Relaxed point defects in Ti2CN (P4/mmm)

Each is one defect in a periodic cell, named by the atoms that it adds and removes. Nearby atoms may have rearranged, and its site needn't be the most stable one. Unless it was free, the lattice is the bulk crystal's, which may come from another functional.

Ba in place of one Ti atom (BaC18N18Ti35), relaxed in r2SCAN:
72
Lattice="-3.0246 -3.0246 8.5501 6.0492 -6.0492 4.2751 3.0246 9.0738 0" pbc="T T T"
Ba 0 0 0
N 1.512 4.537 0
C 3.025 -3.025 2.138
C 3.021 0.002 2.139
Ti 4.537 1.512 2.138
Ti 1.516 4.533 2.143
Ti 4.542 4.542 2.143
C 3.026 6.054 2.135
Ti 1.531 -1.527 2.203
Ti 1.541 1.54 2.204
C 3.04 3.036 2.153
C 0.001 0.006 2.381
N 4.343 -4.356 4.279
Ti 2.99 -2.991 4.287
Ti 6.048 -2.972 4.278
N -1.512 -1.512 4.275
N 1.491 -1.495 4.296
N 4.504 -1.524 4.273
Ti 0.008 0.015 4.349
Ti 3.03 0.008 4.288
Ti 6.009 -0.031 4.266
N 7.373 1.324 4.266
N 1.52 1.525 4.293
N 4.524 1.508 4.27
Ti 0 3.025 4.275
Ti 3.028 3.02 4.276
Ti 5.985 3.026 4.275
N 1.524 4.525 4.257
N 4.52 4.538 4.275
Ti 3.029 6.034 4.276
Ti 1.539 4.509 6.345
Ti 1.512 -4.537 6.413
C -0.003 -3.024 6.415
C 3.009 -3.018 6.429
C 6.048 -3.029 6.412
Ti -1.49 -1.492 6.352
Ti 1.512 -1.504 6.419
Ti 4.523 -1.518 6.416
C 0.01 0.016 6.433
C 3.025 0 6.413
C 6.039 -0.016 6.392
Ti 1.527 1.518 6.409
Ti 4.537 1.504 6.406
C 0.001 3.029 6.413
C 3.04 3.018 6.396
C 6.052 3.024 6.41
Ti 4.51 -4.509 6.48
Ti 7.539 1.492 6.473
Ti 3.02 -6.034 8.549
Ti 0.064 -3.026 8.55
Ti 3.021 -3.02 8.549
N 4.529 -1.525 8.532
Ti 3.019 -0.008 8.537
Ti 6.041 -0.015 8.476
N 4.559 1.495 8.529
Ti 0.001 2.972 8.547
Ti 3.059 2.991 8.538
N 1.706 4.356 8.546
N 1.529 -4.538 8.55
N 4.525 -4.525 8.568
N 1.525 -1.508 8.555
N -1.324 -1.324 8.559
Ti 0.04 0.031 8.559
N 1.545 1.524 8.552
C 6.048 -0.006 10.444
Ti 4.508 -1.54 10.621
Ti 4.518 1.527 10.622
C 3.023 -6.054 10.69
Ti 1.507 -4.542 10.682
Ti 4.533 -4.533 10.683
C 3.009 -3.036 10.672
C 3.028 -0.002 10.687
